Relaxed structures from a DFT study of AlH2 adsorbed on Al-terminated Al3Ti(110)

They can include metastable forms and reference structures, such as a clean host or a free molecule. Learned potentials proposed many of the starting structures, and made any amorphous part.

A slab (Al67H2Ti18), relaxed in rev-vdW-DF2 with the first 48 atoms held:
87
Lattice="10.842 0 0 -2.7105 12.9145 0 0 0 25" pbc="T T F"
Al 1.355 2.152 6
Al 4.066 2.152 6
Al 6.776 2.152 6
Al 9.487 2.152 6
Al -1.355 6.457 6
Al 1.355 6.457 6
Al 4.066 6.457 6
Al 6.776 6.457 6
Al -1.355 10.762 6
Al 1.355 10.762 6
Al 4.066 10.762 6
Al 6.776 10.762 6
Al 0 0 7.355
Ti 2.711 0 7.355
Al 5.421 0 7.355
Ti 8.132 0 7.355
Ti 0 4.305 7.355
Al 2.71 4.305 7.355
Ti 5.421 4.305 7.355
Al 8.132 4.305 7.355
Al 0 8.61 7.355
Ti 2.711 8.61 7.355
Al 5.421 8.61 7.355
Ti 8.131 8.61 7.355
Al 1.355 2.152 8.71
Al 4.066 2.152 8.71
Al 6.776 2.152 8.71
Al 9.487 2.152 8.71
Al -1.355 6.457 8.71
Al 1.355 6.457 8.71
Al 4.066 6.457 8.71
Al 6.776 6.457 8.71
Al -1.355 10.762 8.71
Al 1.355 10.762 8.71
Al 4.066 10.762 8.71
Al 6.776 10.762 8.71
Ti 0 0 10.066
Al 2.711 0 10.066
Ti 5.421 0 10.066
Al 8.132 0 10.066
Al 0 4.305 10.066
Ti 2.71 4.305 10.066
Al 5.421 4.305 10.066
Ti 8.132 4.305 10.066
Ti 0 8.61 10.066
Al 2.711 8.61 10.066
Ti 5.421 8.61 10.066
Al 8.131 8.61 10.066
Al 9.484 2.149 11.417
Al 1.35 2.151 11.408
Al 4.062 2.155 11.409
Al 6.775 2.162 11.386
Al -1.353 6.456 11.408
Al 1.358 6.454 11.409
Al 4.066 6.457 11.409
Al 6.778 6.458 11.41
Al -1.356 10.758 11.383
Al 1.351 10.758 11.403
Al 4.06 10.769 11.403
Al 6.768 10.768 11.431
Ti 8.108 0.006 12.761
Ti -0.004 4.298 12.792
Ti 5.414 4.308 12.784
Ti 2.714 8.61 12.78
Ti 8.146 8.611 12.781
Ti -0.009 12.911 12.781
Al 5.392 0.007 12.915
Al 8.129 12.868 12.922
Al 2.704 4.305 12.972
Al 8.124 4.3 12.982
Al 0.011 8.593 12.956
Al 5.429 8.626 12.996
Al 6.735 2.163 14.015
Al -1.305 10.749 14.022
Al 4.033 10.752 14.033
Al 1.347 2.137 14.061
Al 4.048 2.146 14.064
Al 9.495 2.146 14.06
Al 1.357 6.456 14.066
Al 4.07 6.457 14.06
Al 6.779 6.464 14.063
Al 9.48 6.461 14.061
Al 1.363 10.767 14.057
Al 6.853 10.69 14.19
Al 5.608 12.694 15.402
H 6.787 11.348 15.791
H 7.858 0.095 16.899

A slab (Al67H2Ti18), relaxed in rev-vdW-DF2 with the first 48 atoms held:
87
Lattice="10.842 0 0 -2.7105 12.9145 0 0 0 25" pbc="T T F"
Al 1.355 2.152 6
Al 4.066 2.152 6
Al 6.776 2.152 6
Al 9.487 2.152 6
Al -1.355 6.457 6
Al 1.355 6.457 6
Al 4.066 6.457 6
Al 6.776 6.457 6
Al -1.355 10.762 6
Al 1.355 10.762 6
Al 4.066 10.762 6
Al 6.776 10.762 6
Al 0 0 7.355
Ti 2.711 0 7.355
Al 5.421 0 7.355
Ti 8.132 0 7.355
Ti 0 4.305 7.355
Al 2.71 4.305 7.355
Ti 5.421 4.305 7.355
Al 8.132 4.305 7.355
Al 0 8.61 7.355
Ti 2.711 8.61 7.355
Al 5.421 8.61 7.355
Ti 8.131 8.61 7.355
Al 1.355 2.152 8.71
Al 4.066 2.152 8.71
Al 6.776 2.152 8.71
Al 9.487 2.152 8.71
Al -1.355 6.457 8.71
Al 1.355 6.457 8.71
Al 4.066 6.457 8.71
Al 6.776 6.457 8.71
Al -1.355 10.762 8.71
Al 1.355 10.762 8.71
Al 4.066 10.762 8.71
Al 6.776 10.762 8.71
Ti 0 0 10.066
Al 2.711 0 10.066
Ti 5.421 0 10.066
Al 8.132 0 10.066
Al 0 4.305 10.066
Ti 2.71 4.305 10.066
Al 5.421 4.305 10.066
Ti 8.132 4.305 10.066
Ti 0 8.61 10.066
Al 2.711 8.61 10.066
Ti 5.421 8.61 10.066
Al 8.131 8.61 10.066
Al 1.355 2.155 11.41
Al 4.067 2.155 11.408
Al 6.773 2.156 11.398
Al 9.491 2.158 11.402
Al -1.355 6.457 11.408
Al 1.358 6.458 11.411
Al 4.066 6.46 11.412
Al 6.776 6.462 11.413
Al -1.35 10.758 11.391
Al 1.352 10.757 11.391
Al 4.063 10.767 11.419
Al 6.78 10.767 11.417
Ti 5.423 12.908 12.696
Ti 2.712 -0.001 12.772
Ti 0.005 4.306 12.793
Ti 5.421 4.308 12.791
Ti 2.708 8.622 12.784
Ti 8.137 8.621 12.784
Al -2.705 12.89 12.911
Al 2.708 12.888 12.91
Al 2.713 4.308 12.979
Al 8.133 4.286 13.003
Al 0.001 8.596 12.956
Al 5.423 8.656 13.032
Al 6.757 2.133 14.047
Al -1.328 10.766 14.034
Al 1.332 10.764 14.036
Al 1.361 2.139 14.064
Al 4.064 2.14 14.062
Al 9.512 2.135 14.051
Al 1.36 6.465 14.066
Al 4.07 6.469 14.062
Al 6.781 6.465 14.063
Al 9.481 6.462 14.063
Al 4.003 10.752 14.17
Al 6.842 10.752 14.167
Al 5.426 12.629 15.336
H 4.185 11.526 15.862
H 6.663 11.518 15.859

A slab (Al67H2Ti18), relaxed in rev-vdW-DF2 with the first 48 atoms held:
87
Lattice="10.842 0 0 -2.7105 12.9145 0 0 0 25" pbc="T T F"
Al 1.355 2.152 6
Al 4.066 2.152 6
Al 6.776 2.152 6
Al 9.487 2.152 6
Al -1.355 6.457 6
Al 1.355 6.457 6
Al 4.066 6.457 6
Al 6.776 6.457 6
Al -1.355 10.762 6
Al 1.355 10.762 6
Al 4.066 10.762 6
Al 6.776 10.762 6
Al 0 0 7.355
Ti 2.711 0 7.355
Al 5.421 0 7.355
Ti 8.132 0 7.355
Ti 0 4.305 7.355
Al 2.71 4.305 7.355
Ti 5.421 4.305 7.355
Al 8.132 4.305 7.355
Al 0 8.61 7.355
Ti 2.711 8.61 7.355
Al 5.421 8.61 7.355
Ti 8.131 8.61 7.355
Al 1.355 2.152 8.71
Al 4.066 2.152 8.71
Al 6.776 2.152 8.71
Al 9.487 2.152 8.71
Al -1.355 6.457 8.71
Al 1.355 6.457 8.71
Al 4.066 6.457 8.71
Al 6.776 6.457 8.71
Al -1.355 10.762 8.71
Al 1.355 10.762 8.71
Al 4.066 10.762 8.71
Al 6.776 10.762 8.71
Ti 0 0 10.066
Al 2.711 0 10.066
Ti 5.421 0 10.066
Al 8.132 0 10.066
Al 0 4.305 10.066
Ti 2.71 4.305 10.066
Al 5.421 4.305 10.066
Ti 8.132 4.305 10.066
Ti 0 8.61 10.066
Al 2.711 8.61 10.066
Ti 5.421 8.61 10.066
Al 8.131 8.61 10.066
Al 1.35 2.154 11.408
Al 4.068 2.153 11.411
Al 6.78 2.15 11.39
Al 9.48 2.157 11.416
Al 1.349 6.456 11.409
Al 4.067 6.457 11.411
Al 6.78 6.46 11.392
Al 9.479 6.453 11.415
Al -1.357 10.76 11.404
Al 1.35 10.758 11.399
Al 4.066 10.76 11.403
Al 6.779 10.77 11.406
Ti -0.002 4.305 12.797
Ti 2.699 8.632 12.764
Ti 8.139 8.628 12.773
Ti -0.012 12.889 12.761
Ti 5.428 12.898 12.775
Al 2.67 4.305 12.865
Ti 5.426 4.305 12.944
Al 8.142 4.306 12.927
Al 5.432 8.681 12.918
Al 2.719 12.845 12.915
Al -0.005 8.622 12.962
Al 8.128 12.898 12.964
Al 6.805 2.056 14.016
Al 6.805 6.556 14.018
Al 4.009 1.923 14.055
Al 1.338 2.138 14.067
Al 9.489 2.147 14.066
Al -1.354 6.467 14.067
Al 1.34 6.466 14.068
Al 4.012 6.683 14.056
Al -1.362 10.758 14.062
Al 1.344 10.758 14.06
Al 4.065 10.762 14.069
Al 6.78 10.769 14.071
H 5.91 4.296 14.75
Al 4.179 4.302 15.251
H 3.897 4.302 16.817

A slab (Al67H2Ti18), relaxed in rev-vdW-DF2 with the first 48 atoms held:
87
Lattice="10.842 0 0 -2.7105 12.9145 0 0 0 25" pbc="T T F"
Al 1.355 2.152 6
Al 4.066 2.152 6
Al 6.776 2.152 6
Al 9.487 2.152 6
Al -1.355 6.457 6
Al 1.355 6.457 6
Al 4.066 6.457 6
Al 6.776 6.457 6
Al -1.355 10.762 6
Al 1.355 10.762 6
Al 4.066 10.762 6
Al 6.776 10.762 6
Al 0 0 7.355
Ti 2.711 0 7.355
Al 5.421 0 7.355
Ti 8.132 0 7.355
Ti 0 4.305 7.355
Al 2.71 4.305 7.355
Ti 5.421 4.305 7.355
Al 8.132 4.305 7.355
Al 0 8.61 7.355
Ti 2.711 8.61 7.355
Al 5.421 8.61 7.355
Ti 8.131 8.61 7.355
Al 1.355 2.152 8.71
Al 4.066 2.152 8.71
Al 6.776 2.152 8.71
Al 9.487 2.152 8.71
Al -1.355 6.457 8.71
Al 1.355 6.457 8.71
Al 4.066 6.457 8.71
Al 6.776 6.457 8.71
Al -1.355 10.762 8.71
Al 1.355 10.762 8.71
Al 4.066 10.762 8.71
Al 6.776 10.762 8.71
Ti 0 0 10.066
Al 2.711 0 10.066
Ti 5.421 0 10.066
Al 8.132 0 10.066
Al 0 4.305 10.066
Ti 2.71 4.305 10.066
Al 5.421 4.305 10.066
Ti 8.132 4.305 10.066
Ti 0 8.61 10.066
Al 2.711 8.61 10.066
Ti 5.421 8.61 10.066
Al 8.131 8.61 10.066
Al 1.346 2.141 11.416
Al 4.075 2.14 11.415
Al 6.783 2.153 11.384
Al 9.48 2.155 11.386
Al 4.068 6.449 11.426
Al -1.354 6.462 11.406
Al 1.352 6.451 11.424
Al 6.776 6.459 11.407
Al -1.353 10.766 11.419
Al 1.355 10.762 11.413
Al 4.065 10.758 11.413
Al 6.777 10.762 11.417
Al 2.71 4.235 12.728
Ti -0.018 4.315 12.74
Ti 5.438 4.31 12.741
Ti 2.711 0.012 12.802
Ti 8.132 0.002 12.776
Ti 2.711 8.585 12.791
Ti 8.131 8.605 12.785
Al 8.131 4.316 12.94
Al -0.002 8.62 12.97
Al 5.423 8.619 12.979
Al 2.714 12.893 12.993
Al 8.13 12.893 13.001
Al 6.789 2.156 14.019
Al 9.48 2.158 14.021
Al 4.09 2.149 14.147
Al 1.332 2.154 14.148
Al 1.358 6.45 14.128
Al -1.355 6.451 14.057
Al 4.063 6.451 14.132
Al 6.773 6.45 14.057
Al 4.069 10.748 14.072
Al -1.359 10.76 14.076
Al 1.356 10.754 14.072
Al 6.777 10.753 14.075
Al 2.723 4.261 15.352
H 1.527 3.049 15.722
H 3.908 3.037 15.725
